Relaxed structures: C2/m CoGe(110) on Fm-3m Na2Se(111)

2 cells of CoGe(110) on 3 of Na2Se(111), with [001] along [10-1]; the film is strained by +4.0% and −2.7% in the plane and +0.1% along its normal. The learned potential PET-MAD placed the film on the substrate, for up to three pairs of terminations. DFT then relaxed up to 6 Å on each side of the interface, with the rest of the substrate held and the rest of the film rigid, and the same atoms of each slab alone.

The interface (32 Co, 32 Ge, 30 Na and 15 Se atoms), relaxed in r2SCAN+rVV10:
109
Lattice="4.7628 0 0 -2.3814 12.374 0 0 0 48" pbc="T T F"
Na 2.386 1.377 7.407
Na 0.004 5.501 7.407
Na 2.386 9.626 7.407
Se 0.007 2.751 8.279
Se 2.388 6.876 8.279
Se 0.007 11 8.279
Na 0.01 0.006 9.301
Na 2.391 4.131 9.301
Na 0.01 8.256 9.301
Na -0.005 2.747 11.227
Na 2.376 6.872 11.227
Na -0.005 10.996 11.227
Se 0 0 12.202
Se 2.381 4.125 12.202
Se 0 8.249 12.202
Na 2.381 1.375 13.174
Na 0 5.5 13.174
Na 2.381 9.624 13.174
Na 0 0 15.119
Na 2.381 4.125 15.119
Na 0 8.249 15.119
Se 2.381 1.375 16.091
Se 0 5.5 16.091
Se 2.381 9.624 16.091
Na 0 2.75 17.063
Na 2.381 6.874 17.063
Na 0 10.999 17.063
Na 2.381 1.375 19.007
Na 0 5.5 19.007
Na 2.381 9.624 19.007
Se 0 2.75 19.98
Se 2.381 6.874 19.98
Se 0 10.999 19.98
Na 2.384 4.054 20.788
Na 0.01 8.269 20.902
Na -0.012 0.086 21.065
Na -0.035 10.953 22.837
Na 2.415 7.05 22.864
Se 0.017 8.195 23.782
Se 2.337 12.223 23.916
Na 0.107 2.534 24.573
Na 2.316 9.601 24.979
Na 2.283 0.008 25.663
Na 0.379 6.241 25.778
Se 2.85 4.236 25.887
Co 2.927 2.384 27.407
Ge -0.647 8.752 27.477
Ge 0.568 2.468 27.566
Co 1.74 8.514 27.606
Co -0.692 4.561 27.99
Co 1.663 4.562 27.957
Co -1.868 10.733 28.044
Co 0.511 10.693 28.057
Ge 3.957 0.365 28.362
Ge 2.761 6.562 28.562
Co 1.585 0.588 28.668
Co 0.354 6.775 28.694
Ge 2.893 3.26 29.516
Ge 1.745 9.477 29.601
Ge 0.534 4.798 29.984
Ge -0.648 11.031 30.019
Ge 0.601 1.363 30.813
Co 2.988 1.254 30.85
Co 1.818 7.436 30.855
Ge -0.569 7.548 30.852
Co 1.716 3.407 31.52
Co 4.103 3.425 31.518
Co -1.831 9.62 31.547
Co 0.531 9.611 31.542
Ge 2.83 5.472 32.169
Co 0.462 5.577 32.202
Ge 1.641 11.676 32.179
Co -0.734 11.776 32.225
Ge 2.936 2.063 33.041
Ge 1.745 8.25 33.041
Ge 0.549 3.602 33.539
Ge -0.642 9.789 33.539
Co 3.043 0.069 34.365
Ge 0.669 0.182 34.403
Co 1.852 6.256 34.365
Ge -0.521 6.37 34.403
Co 1.764 2.242 35.051
Co 4.148 2.241 35.053
Co 0.574 8.429 35.051
Co 2.957 8.428 35.053
Ge 2.859 4.302 35.666
Co 0.48 4.397 35.738
Ge 1.669 10.489 35.666
Co -0.711 10.584 35.738
Ge 2.991 0.936 36.567
Ge 1.8 7.123 36.567
Ge 0.567 2.417 37.077
Ge -0.623 8.604 37.077
Co 1.93 5.159 37.765
Co 0.74 11.346 37.765
Ge -0.465 5.263 37.911
Ge -1.656 11.45 37.911
Co 1.825 1.136 38.588
Co 0.635 7.323 38.588
Co 4.173 1.066 38.681
Co 2.983 7.253 38.681
Ge 2.99 3.164 39.111
Ge 1.799 9.351 39.111
Co 0.621 3.363 39.223
Co -0.57 9.55 39.223
Ge 1.444 5.607 40.033
Ge 0.253 11.794 40.033
Ge 0.625 1.411 40.628
Ge -0.565 7.598 40.628

The strained slab of C2/m CoGe(110) alone (32 Co and 32 Ge atoms), relaxed in r2SCAN+rVV10:
64
Lattice="4.7628 0 0 -2.3814 12.374 0 0 0 26.88" pbc="T T F"
Ge 0.583 2.642 6.818
Ge -0.608 8.83 6.818
Co 2.953 2.417 6.949
Co 1.763 8.605 6.949
Co -0.648 4.584 7.496
Co 1.712 4.596 7.472
Co -1.839 10.771 7.496
Co 0.522 10.784 7.472
Ge 4.034 0.42 7.767
Ge 2.843 6.607 7.764
Co 1.628 0.639 8.074
Co 0.437 6.826 8.073
Ge 2.922 3.284 8.991
Ge 1.731 9.47 8.991
Ge 0.572 4.874 9.446
Ge -0.62 11.06 9.446
Ge 0.614 1.374 10.228
Ge -0.577 7.561 10.227
Co 3.003 1.248 10.291
Co 1.812 7.435 10.291
Co -0.635 3.436 10.958
Co 1.727 3.416 10.961
Co -1.826 9.623 10.958
Co 0.536 9.603 10.961
Ge 2.848 5.487 11.605
Ge 1.657 11.674 11.605
Co 0.473 5.582 11.661
Co -0.718 11.769 11.661
Ge 2.952 2.065 12.472
Ge 1.761 8.252 12.472
Ge 0.565 3.604 12.97
Ge -0.626 9.791 12.97
Co 3.058 0.072 13.796
Ge 0.685 0.185 13.834
Co 1.868 6.259 13.796
Ge -0.506 6.372 13.834
Co 1.78 2.244 14.482
Co 4.164 2.243 14.484
Co 0.589 8.431 14.482
Co 2.973 8.43 14.484
Ge 2.875 4.304 15.097
Ge 1.684 10.491 15.097
Co 0.496 4.399 15.169
Co -0.695 10.586 15.169
Ge 3.006 0.939 15.998
Ge 1.816 7.126 15.998
Ge 0.583 2.419 16.508
Ge -0.608 8.606 16.508
Co 1.946 5.161 17.196
Co 0.755 11.348 17.196
Ge -0.449 5.266 17.342
Ge -1.64 11.453 17.342
Co 1.841 1.138 18.019
Co 0.65 7.325 18.019
Co 4.189 1.068 18.112
Co 2.998 7.255 18.112
Ge 3.006 3.167 18.542
Ge 1.815 9.354 18.542
Co 0.637 3.365 18.654
Co -0.554 9.552 18.654
Ge 1.46 5.609 19.465
Ge 0.269 11.796 19.465
Ge 0.641 1.413 20.059
Ge -0.55 7.6 20.059

The interface (32 Co, 32 Ge, 30 Na and 15 Se atoms), relaxed in r2SCAN+rVV10:
109
Lattice="4.7628 0 0 -2.3814 12.374 0 0 0 46.08" pbc="T T F"
Na 2.386 1.377 6.745
Na 0.004 5.501 6.745
Na 2.386 9.626 6.745
Se 0.007 2.751 7.617
Se 2.388 6.876 7.617
Se 0.007 11 7.617
Na 0.01 0.006 8.639
Na 2.391 4.131 8.639
Na 0.01 8.256 8.639
Na -0.005 2.747 10.565
Na 2.376 6.872 10.565
Na -0.005 10.996 10.565
Se 0 0 11.54
Se 2.381 4.125 11.54
Se 0 8.249 11.54
Na 2.381 1.375 12.512
Na 0 5.5 12.512
Na 2.381 9.624 12.512
Na 0 0 14.457
Na 2.381 4.125 14.457
Na 0 8.249 14.457
Se 2.381 1.375 15.429
Se 0 5.5 15.429
Se 2.381 9.624 15.429
Na 0 2.75 16.401
Na 2.381 6.874 16.401
Na 0 10.999 16.401
Na 2.381 1.375 18.346
Na 0 5.5 18.346
Na 2.381 9.624 18.346
Se 0 2.75 19.318
Se 2.381 6.874 19.318
Se 0 10.999 19.318
Na 0.003 8.259 20.233
Na 0.002 0.006 20.272
Na 2.391 4.113 20.258
Na 2.398 6.927 22.23
Na 0.001 10.992 22.164
Na 0.026 2.73 22.55
Se -0.023 8.277 23.061
Se -2.339 12.342 23.097
Se 2.421 4.222 23.615
Na 2.261 9.64 24.1
Na 2.485 0.844 24.43
Na 0.247 6.015 24.626
Ge 3.098 4.164 26.044
Ge -0.515 10.526 26.174
Ge 2.514 7.925 26.831
Co 0.134 8.295 26.858
Ge 1.343 1.868 26.993
Co 3.749 2.09 26.963
Co -1.066 5.966 27.385
Co 1.282 6.039 27.524
Co -2.229 12.204 27.468
Co 0.17 12.279 27.494
Ge 1.296 10.18 28.114
Ge 0.041 4.006 28.203
Co 2.363 3.894 28.264
Co -1.121 10.084 28.382
Ge 0.111 7.412 28.975
Ge 3.77 1.144 29.054
Ge 2.56 5.868 29.473
Ge -1.019 12.077 29.493
Co 3.846 3.156 30.32
Ge 1.469 3.052 30.43
Ge 2.654 9.227 30.439
Co 0.299 9.341 30.354
Co 0.189 0.997 31.046
Co 2.573 0.997 31.043
Co -1.004 7.179 31.024
Co 1.364 7.168 31.017
Co 2.477 5.01 31.71
Ge 0.087 5.125 31.672
Co -1.096 11.197 31.71
Ge 1.278 11.312 31.672
Ge 3.777 2.354 32.538
Ge 0.205 8.541 32.538
Ge 1.39 0.815 33.036
Ge 2.58 7.003 33.036
Ge 1.51 4.235 33.9
Co 3.883 4.348 33.862
Ge 2.701 10.422 33.9
Co 0.311 10.535 33.862
Co 0.214 2.17 34.531
Co 2.587 2.183 34.534
Co -0.985 8.37 34.534
Co 1.404 8.357 34.531
Ge 3.705 0.122 35.128
Ge 0.132 6.309 35.128
Co 1.309 0.017 35.202
Co 2.499 6.204 35.202
Ge 3.816 3.413 36.108
Ge 0.244 9.6 36.108
Ge 1.406 1.985 36.552
Ge 2.597 8.172 36.552
Co -0.829 5.441 37.126
Co 0.362 11.628 37.126
Ge 1.528 5.349 37.435
Ge -2.045 11.536 37.435
Co 2.62 3.278 38.113
Co 0.263 3.356 38.145
Co -0.952 9.465 38.113
Co 1.454 9.543 38.145
Co 1.456 1.04 38.626
Co 2.647 7.227 38.626
Ge 3.849 1.364 38.747
Ge 0.277 7.551 38.747
Ge 3.542 5.044 39.368
Ge -0.03 11.231 39.368

The strained slab of C2/m CoGe(110) alone (32 Co and 32 Ge atoms), relaxed in r2SCAN+rVV10:
64
Lattice="4.7628 0 0 -2.3814 12.374 0 0 0 26.88" pbc="T T F"
Ge 2.87 4.244 6.848
Ge -0.655 10.426 6.832
Ge 1.331 1.735 7.431
Ge 2.534 7.931 7.451
Co 3.724 2.095 7.597
Co 0.164 8.276 7.6
Co -1.01 6.038 8.118
Co 1.347 5.962 8.095
Co -2.236 12.153 8.105
Co 0.169 12.224 8.115
Ge 0.107 3.966 8.746
Ge 1.292 10.155 8.759
Co 2.462 3.908 9.114
Co -1.12 10.09 9.091
Ge 3.765 1.161 9.667
Ge 0.2 7.346 9.67
Ge 2.569 5.926 10.132
Ge -1.006 12.101 10.133
Co 3.894 3.133 11.009
Co 0.319 9.325 11.004
Ge 1.484 3.031 11.119
Ge 2.675 9.22 11.117
Co 0.201 0.975 11.698
Co 2.598 0.984 11.694
Co -0.973 7.173 11.694
Co 1.395 7.168 11.699
Ge 0.111 5.111 12.333
Ge 1.302 11.298 12.333
Co 2.501 4.995 12.37
Co -1.071 11.182 12.37
Ge 3.801 2.34 13.198
Ge 0.229 8.527 13.198
Ge 1.414 0.801 13.697
Ge 2.605 6.988 13.697
Co 3.908 4.334 14.523
Co 0.336 10.521 14.523
Ge 1.534 4.22 14.561
Ge 2.725 10.407 14.561
Co 0.238 2.156 15.191
Co 2.611 2.169 15.195
Co 1.428 8.343 15.191
Co -0.961 8.356 15.195
Ge 3.729 0.108 15.788
Ge 0.157 6.295 15.788
Co 1.333 0.003 15.862
Co 2.523 6.19 15.862
Ge 3.84 3.399 16.768
Ge 0.268 9.586 16.768
Ge 1.43 1.971 17.213
Ge 2.621 8.158 17.213
Co -0.805 5.426 17.786
Co 0.386 11.614 17.786
Ge 1.552 5.335 18.096
Ge -2.02 11.522 18.096
Co 0.288 3.342 18.806
Co 2.644 3.263 18.773
Co -0.928 9.45 18.773
Co 1.478 9.529 18.806
Co 1.48 1.025 19.287
Co 2.671 7.212 19.287
Ge 3.874 1.349 19.407
Ge 0.302 7.537 19.407
Ge 3.566 5.03 20.028
Ge -0.006 11.217 20.028

The interface (32 Co, 32 Ge, 30 Na and 15 Se atoms), relaxed in r2SCAN+rVV10:
109
Lattice="4.7628 0 0 -2.3814 12.374 0 0 0 46.08" pbc="T T F"
Na 2.386 1.377 6.779
Na 0.004 5.501 6.779
Na 2.386 9.626 6.779
Se 0.007 2.751 7.651
Se 2.388 6.876 7.651
Se 0.007 11 7.651
Na 0.01 0.006 8.673
Na 2.391 4.131 8.673
Na 0.01 8.256 8.673
Na -0.005 2.747 10.599
Na 2.376 6.872 10.599
Na -0.005 10.996 10.599
Se 0 0 11.574
Se 2.381 4.125 11.574
Se 0 8.249 11.574
Na 2.381 1.375 12.546
Na 0 5.5 12.546
Na 2.381 9.624 12.546
Na 0 0 14.491
Na 2.381 4.125 14.491
Na 0 8.249 14.491
Se 2.381 1.375 15.463
Se 0 5.5 15.463
Se 2.381 9.624 15.463
Na 0 2.75 16.435
Na 2.381 6.874 16.435
Na 0 10.999 16.435
Na 2.381 1.375 18.379
Na 0 5.5 18.379
Na 2.381 9.624 18.379
Se 0 2.75 19.352
Se 2.381 6.874 19.352
Se 0 10.999 19.352
Na 2.382 4.141 20.236
Na -2.368 12.362 20.243
Na -0.016 8.256 20.319
Na -0.007 2.787 22.248
Na 2.323 6.91 22.222
Na 0.058 10.985 22.591
Se 2.348 4.139 23.022
Se -0.052 8.258 23.153
Se 0.104 0.094 23.683
Na -0.103 5.516 23.961
Na 2.387 9.116 24.594
Na 2.471 1.949 24.692
Ge 0.379 0.041 26.128
Ge 1.792 6.312 26.134
Ge -0.321 4.277 26.726
Ge 0.701 10.536 26.699
Co 0.51 2.022 27.446
Co 1.739 8.232 27.558
Ge 2.897 1.87 27.717
Ge -0.651 8.03 27.661
Co -0.715 12.078 28.009
Co 2.911 5.896 28.093
Co 0.505 5.994 28.119
Co 1.66 12.197 28.142
Ge 2.778 10.122 28.842
Ge 1.607 3.949 28.857
Co 3.989 3.804 28.981
Co 0.397 10.025 28.981
Ge 0.546 1.112 29.648
Ge 1.751 7.261 29.673
Ge 0.5 11.994 30.144
Ge -0.647 5.79 30.169
Co 0.666 3.066 31.017
Co 1.847 9.249 31.007
Ge 3.042 2.968 31.098
Ge -0.537 9.155 31.08
Co 1.75 0.91 31.69
Co 4.129 0.908 31.688
Co 0.557 7.095 31.688
Co 2.941 7.097 31.69
Ge 1.659 5.041 32.337
Ge -1.913 11.228 32.337
Co -0.714 4.925 32.374
Co 0.476 11.112 32.374
Ge 0.586 2.27 33.203
Ge 1.777 8.457 33.203
Ge 2.962 0.731 33.701
Ge -0.61 6.918 33.701
Co 0.693 4.264 34.527
Co 1.883 10.451 34.527
Ge 3.076 4.16 34.572
Ge -0.496 10.347 34.572
Co 1.787 2.1 35.204
Co 4.183 2.088 35.197
Co 0.611 8.275 35.197
Co 2.977 8.287 35.204
Ge 0.539 0.04 35.947
Co -0.655 6.098 35.872
Ge 1.73 6.227 35.947
Co 0.535 12.285 35.872
Ge 0.581 3.536 36.725
Ge 1.771 9.723 36.725
Ge 2.994 1.978 37.17
Ge -0.578 8.165 37.17
Co 0.728 5.505 38.103
Co 1.919 11.691 38.103
Ge 3.08 5.307 38.417
Ge -0.492 11.494 38.417
Co -0.561 3.283 38.696
Co 1.801 3.277 38.675
Co -1.771 9.464 38.675
Co 0.629 9.47 38.696
Co 2.97 1.114 39.216
Co -0.602 7.301 39.216
Ge 0.583 1.327 39.358
Ge 1.774 7.514 39.358

The strained slab of C2/m CoGe(110) alone (32 Co and 32 Ge atoms), relaxed in r2SCAN+rVV10:
64
Lattice="4.7628 0 0 -2.3814 12.374 0 0 0 26.88" pbc="T T F"
Ge 0.525 0.002 6.815
Ge 1.716 6.191 6.815
Ge -0.302 4.292 7.41
Ge 0.887 10.48 7.41
Co 0.509 2.009 8.194
Co 1.7 8.197 8.195
Ge 2.896 1.824 8.316
Ge -0.676 8.011 8.318
Co 2.896 5.908 8.791
Co 0.487 5.993 8.849
Co -0.676 12.095 8.791
Co 1.678 12.18 8.849
Ge 1.608 3.926 9.54
Ge 2.798 10.113 9.54
Co 3.976 3.828 9.673
Co 0.403 10.015 9.673
Ge 0.55 1.103 10.362
Ge 1.741 7.289 10.363
Ge -0.658 5.784 10.884
Ge 0.532 11.972 10.884
Co 0.661 3.066 11.711
Co 1.851 9.252 11.71
Ge 3.038 2.966 11.796
Ge -0.534 9.153 11.795
Co 1.751 0.909 12.398
Co 4.13 0.907 12.396
Co 0.558 7.094 12.396
Co 2.942 7.096 12.398
Ge 1.659 5.04 13.045
Ge -1.913 11.227 13.045
Co -0.714 4.925 13.083
Co 0.477 11.112 13.083
Ge 0.587 2.269 13.911
Ge 1.777 8.456 13.911
Ge 2.962 0.73 14.409
Ge -0.61 6.917 14.409
Co 0.693 4.263 15.235
Co 1.884 10.45 15.235
Ge 3.076 4.159 15.28
Ge -0.496 10.346 15.28
Co 1.787 2.099 15.912
Co 4.183 2.087 15.905
Co 0.611 8.274 15.905
Co 2.978 8.286 15.912
Co -0.655 6.098 16.58
Co 0.536 12.284 16.58
Ge 0.54 0.039 16.656
Ge 1.73 6.226 16.656
Ge 0.581 3.535 17.433
Ge 1.772 9.722 17.433
Ge 2.994 1.977 17.878
Ge -0.578 8.164 17.878
Co 0.728 5.504 18.811
Co 1.919 11.691 18.811
Ge 3.08 5.306 19.125
Ge -0.492 11.493 19.125
Co -0.561 3.282 19.404
Co 1.802 3.276 19.383
Co -1.77 9.463 19.383
Co 0.63 9.469 19.404
Co 2.971 1.113 19.924
Co -0.601 7.3 19.924
Ge 0.583 1.326 20.066
Ge 1.774 7.513 20.066
